Relaxed point defects in ZrPb2O6 (Pbcn)

Each is one defect in a periodic cell, named by the atoms that it adds and removes. Nearby atoms may have rearranged, and its site needn't be the most stable one. Unless it was free, the lattice is the bulk crystal's, which may come from another functional.

One O vacancy (O95Pb32Zr16), relaxed in r2SCAN:
143
Lattice="0 11.7965 0 0 -5.8982 -10.8019 -15.0282 -11.7965 0" pbc="T T T"
O -11.224 -12.31 -10.455
O -11.323 -9.354 -10.442
O -6.464 -9.435 -10.377
O -1.074 -6.517 -10.417
O -11.221 -6.389 -10.382
O -6.442 -3.555 -10.405
O -11.323 -3.49 -10.444
O -1.081 -0.615 -10.4
O -6.186 -6.551 -10.323
O -1.366 -3.607 -10.34
O -6.168 -0.634 -10.342
O -1.367 2.288 -10.325
Pb -9.932 -4.798 -9.562
Pb -10.001 -10.727 -9.466
Pb -12.582 -7.795 -9.478
Zr -7.515 -1.893 -9.463
Pb -5.01 1.079 -9.456
Zr -15.016 -16.645 -9.444
Pb -12.543 -13.665 -9.45
Zr -7.534 -7.815 -9.44
Pb -5.032 -4.839 -9.443
Pb -2.491 -1.897 -9.448
Zr -0.019 1.017 -9.43
Pb -2.487 4.019 -9.45
O -13.732 -15.315 -8.667
O -13.684 -9.486 -8.567
O -8.836 -0.61 -8.57
O -13.941 -12.374 -8.481
O -8.634 -9.414 -8.451
O -13.892 -6.454 -8.457
O -8.978 -6.513 -8.536
O -3.816 -6.424 -8.459
O -8.607 -3.551 -8.504
O -3.733 -3.472 -8.45
O -3.809 -0.53 -8.472
O -3.73 2.439 -8.449
O -11.258 -2.377 -7.804
O -11.211 -11.206 -7.743
O -11.385 -8.196 -7.716
O -6.47 -8.227 -7.697
O -6.451 -2.352 -7.722
O -1.086 0.586 -7.703
O -1.098 6.49 -7.724
O -6.195 -5.259 -7.637
O -1.364 -2.309 -7.632
O -6.153 0.645 -7.646
O -1.357 3.596 -7.637
Zr -14.976 -12.895 -6.75
Pb -12.388 -4.229 -6.846
Pb -2.498 -4.024 -6.756
Pb -5.013 -1.081 -6.766
Pb -10.023 -1.047 -6.752
Pb -2.484 1.875 -6.759
Pb -12.554 -9.901 -6.746
Pb -9.949 -7.08 -6.669
Pb -5.023 -6.971 -6.749
Zr -7.521 -3.968 -6.747
Zr -7.495 1.884 -6.748
Zr -0.016 4.891 -6.724
O -13.71 -8.226 -5.855
O -8.961 -5.235 -5.95
O -13.637 -2.373 -5.916
O -8.852 0.637 -5.857
O -13.938 -11.22 -5.802
O -3.822 -5.378 -5.765
O -3.735 -2.448 -5.756
O -8.589 -2.34 -5.798
O -3.791 0.499 -5.77
O -3.731 3.449 -5.758
O -8.564 -8.296 -5.745
O -14.035 -5.343 -5.75
O -11.277 -9.324 -5.077
O -11.271 -6.391 -5.113
O -6.458 -3.581 -5.005
O -11.269 -3.437 -5.006
O -1.06 -0.641 -5.021
O -11.239 -0.494 -5.042
O -6.42 2.327 -5.006
O -1.136 5.269 -5
O -6.183 -6.549 -4.938
O -1.374 -3.608 -4.936
O -6.161 -0.666 -4.949
O -1.367 2.266 -4.927
Zr -15.025 -10.798 -4.074
Pb -12.551 -7.779 -4.059
Pb -12.549 -1.925 -4.096
Zr -7.525 -1.917 -4.055
Pb -2.495 -1.894 -4.065
Pb -5.002 1.038 -4.067
Zr -0.005 6.921 -4.063
Zr -7.482 -7.834 -4.017
Pb -10.016 -4.811 -4.045
Pb -5.022 -4.839 -4.049
Pb -10.018 1.066 -4.047
Pb -2.506 3.984 -4.045
O -13.663 -9.521 -3.201
O -8.885 -6.553 -3.216
O -13.695 -3.612 -3.151
O -8.879 -0.663 -3.17
O -13.938 -12.419 -3.103
O -13.957 -6.513 -3.089
O -8.586 -3.551 -3.078
O -3.724 -3.471 -3.053
O -3.795 -0.532 -3.058
O -8.586 2.334 -3.082
O -3.82 5.362 -3.064
O -3.726 2.415 -3.049
O -11.305 -8.331 -2.37
O -11.24 -5.388 -2.354
O -11.345 -2.42 -2.325
O -6.438 -2.332 -2.302
O -11.21 0.542 -2.313
O -1.081 0.603 -2.322
O -6.423 3.56 -2.287
O -1.103 6.489 -2.304
O -6.17 -5.246 -2.226
O -6.152 0.647 -2.243
O -1.361 3.59 -2.221
O -1.361 9.502 -2.237
Pb -12.559 -9.9 -1.364
Pb -10.014 -6.961 -1.364
Pb -12.549 -4.023 -1.35
Pb -10.03 -1.081 -1.357
Zr -7.481 1.922 -1.362
Zr -0.014 4.88 -1.351
Pb -2.485 7.795 -1.354
Zr -0.007 10.781 -1.367
Zr -7.509 -3.962 -1.349
Pb -5.019 -1.064 -1.344
Pb -2.493 1.878 -1.349
Pb -5.001 4.85 -1.34
O -13.642 -8.164 -0.514
O -8.865 -5.245 -0.485
O -13.691 -2.297 -0.476
O -8.823 0.612 -0.5
O -13.959 -5.287 -0.381
O -8.619 -2.342 -0.369
O -3.811 0.52 -0.352
O -13.949 0.605 -0.398
O -8.612 3.542 -0.387
O -3.801 6.435 -0.357
O -3.727 -2.432 -0.346
O -3.723 3.468 -0.35
